Relaxed surfaces of Y2GaTe (Cmcm)

Miller indices refer to the conventional cell with roughly a = 4.4 Å, b = 23.4 Å, c = 4.2 Å. A slab's termination, or an adsorbate's site, needn't be the most stable one. Unless it was free, the lattice is the bulk crystal's, which may come from another functional.

A (010) slab (2 Ga, 2 Te and 4 Y atoms), relaxed in RPBE:
8
Lattice="4.2052 0 0 0 4.4088 0 0 0 24.4857" pbc="T T F"
Te 1.051 0 7.555
Y 3.154 2.204 8.399
Y 1.051 0 10.77
Ga 3.154 2.204 11.36
Ga 1.051 2.204 13.125
Y 3.154 0 13.716
Y 1.051 2.204 16.086
Te 3.154 0 16.931

A (010) slab with H added as an adsorbate (4 Ga, 1 H, 4 Te and 8 Y atoms), relaxed in RPBE with the first 10 atoms held:
17
Lattice="4.2052 4.4088 0 -4.2052 4.4088 0 0 0 24.4857" pbc="T T F"
Te -3.154 4.409 6.305
Te 1.051 4.409 6.305
Y -1.051 2.204 7.149
Y -1.051 6.613 7.149
Y -3.154 4.409 9.52
Y 1.051 4.409 9.52
Ga -1.051 2.204 10.11
Ga -1.051 6.613 10.11
Ga 1.051 2.204 11.875
Ga 1.051 6.613 11.875
Y -1.051 4.398 12.422
Y 3.154 4.42 12.422
Y 0.674 2.204 15.02
Y 1.429 6.613 15.02
Te 3.154 4.025 15.479
Te -1.051 4.793 15.479
H -1.051 2.204 16.258

A (010) slab with H added as an adsorbate (4 Ga, 1 H, 4 Te and 8 Y atoms), relaxed in RPBE with the first 10 atoms held:
17
Lattice="4.2052 4.4088 0 -4.2052 4.4088 0 0 0 24.4857" pbc="T T F"
Te -3.154 4.409 6.305
Te 1.051 4.409 6.305
Y -1.051 2.204 7.149
Y -1.051 6.613 7.149
Y -3.154 4.409 9.52
Y 1.051 4.409 9.52
Ga -1.051 2.204 10.11
Ga -1.051 6.613 10.11
Ga 1.051 2.204 11.875
Ga 1.051 6.613 11.875
Y -1.051 4.409 12.437
Y 3.154 4.409 12.437
Y 1.051 6.613 14.885
Y 1.051 2.204 15.073
Te -1.051 4.409 15.62
Te 3.154 4.409 15.62
H 1.051 2.204 17.063

A (010) slab with H added as an adsorbate (4 Ga, 1 H, 4 Te and 8 Y atoms), relaxed in RPBE with the first 10 atoms held:
17
Lattice="4.2052 4.4088 0 -4.2052 4.4088 0 0 0 24.4857" pbc="T T F"
Te -3.154 4.409 6.305
Te 1.051 4.409 6.305
Y -1.051 2.204 7.149
Y -1.051 6.613 7.149
Y -3.154 4.409 9.52
Y 1.051 4.409 9.52
Ga -1.051 2.204 10.11
Ga -1.051 6.613 10.11
Ga 1.051 2.204 11.875
Ga 1.051 6.613 11.875
Y -1.156 4.409 12.569
Y 3.256 4.409 12.565
H -3.155 4.409 13.747
Y 1.041 2.031 14.884
Y 1.041 6.787 14.884
Te -0.915 4.409 15.836
Te 2.997 4.409 15.832

A (010) slab with OH added as an adsorbate (4 Ga, 1 H, 1 O, 4 Te and 8 Y atoms), relaxed in RPBE with the first 10 atoms held:
18
Lattice="4.2052 4.4088 0 -4.2052 4.4088 0 0 0 24.4857" pbc="T T F"
Te -3.154 4.409 6.305
Te 1.051 4.409 6.305
Y -1.051 2.204 7.149
Y -1.051 6.613 7.149
Y -3.154 4.409 9.52
Y 1.051 4.409 9.52
Ga -1.051 2.204 10.11
Ga -1.051 6.613 10.11
Ga 1.051 2.204 11.875
Ga 1.051 6.613 11.875
Y -1.051 4.409 12.424
Y 3.154 4.409 12.424
Y 1.051 6.613 14.823
Y 1.051 2.204 15.52
Te -1.053 4.408 15.562
Te 3.154 4.408 15.562
O 1.05 2.208 17.526
H 1.036 2.214 18.489

A (010) slab with OH added as an adsorbate (4 Ga, 1 H, 1 O, 4 Te and 8 Y atoms), relaxed in RPBE with the first 10 atoms held:
18
Lattice="4.2052 4.4088 0 -4.2052 4.4088 0 0 0 24.4857" pbc="T T F"
Te -3.154 4.409 6.305
Te 1.051 4.409 6.305
Y -1.051 2.204 7.149
Y -1.051 6.613 7.149
Y -3.154 4.409 9.52
Y 1.051 4.409 9.52
Ga -1.051 2.204 10.11
Ga -1.051 6.613 10.11
Ga 1.051 2.204 11.875
Ga 1.051 6.613 11.875
Y -1.051 4.375 12.404
Y 3.154 4.445 12.409
Y 0.644 2.217 15.145
Y 1.458 6.628 15.149
Te 3.152 3.993 15.415
Te -1.052 4.876 15.408
O -1.051 2.173 16.769
H -1.049 2.989 17.302

A (010) slab (4 Ga, 4 Te and 8 Y atoms), relaxed in RPBE with the first 10 atoms held:
16
Lattice="4.2052 4.4088 0 -4.2052 4.4088 0 0 0 24.4857" pbc="T T F"
Te -3.154 4.409 6.305
Te 1.051 4.409 6.305
Y -1.051 2.204 7.149
Y -1.051 6.613 7.149
Y -3.154 4.409 9.52
Y 1.051 4.409 9.52
Ga -1.051 2.204 10.11
Ga -1.051 6.613 10.11
Ga 1.051 2.204 11.875
Ga 1.051 6.613 11.875
Y -1.052 4.409 12.468
Y 3.153 4.409 12.468
Y 1.052 2.204 14.838
Y 1.045 6.613 14.836
Te -1.053 4.404 15.685
Te 3.153 4.413 15.685

A (010) slab (2 Ga, 2 Te and 4 Y atoms, net moment 1.1 μB), relaxed in r2SCAN+rVV10:
8
Lattice="4.1569 0 0 0 4.3435 0 0 0 24.3146" pbc="T T F"
Te 1.039 0 7.548
Y 3.118 2.172 8.372
Y 1.039 0 10.716
Ga 3.118 2.172 11.319
Ga 1.039 2.172 12.996
Y 3.118 0 13.598
Y 1.039 2.172 15.942
Te 3.118 0 16.767

A (010) slab with Te2Y2 beyond the crystal's formula (2 Ga, 4 Te and 6 Y atoms), relaxed in r2SCAN+rVV10:
12
Lattice="4.1569 0 0 0 4.3435 0 0 0 30.8133" pbc="T T F"
Te 3.118 2.172 7.786
Y 1.039 0 8.136
Te 1.039 0 11.016
Y 3.118 2.172 11.45
Y 1.039 0 14.001
Ga 3.118 2.172 14.539
Ga 1.039 2.172 16.274
Y 3.118 0 16.813
Y 1.039 2.172 19.363
Te 3.118 0 19.797
Y 3.118 0 22.677
Te 1.039 2.172 23.027
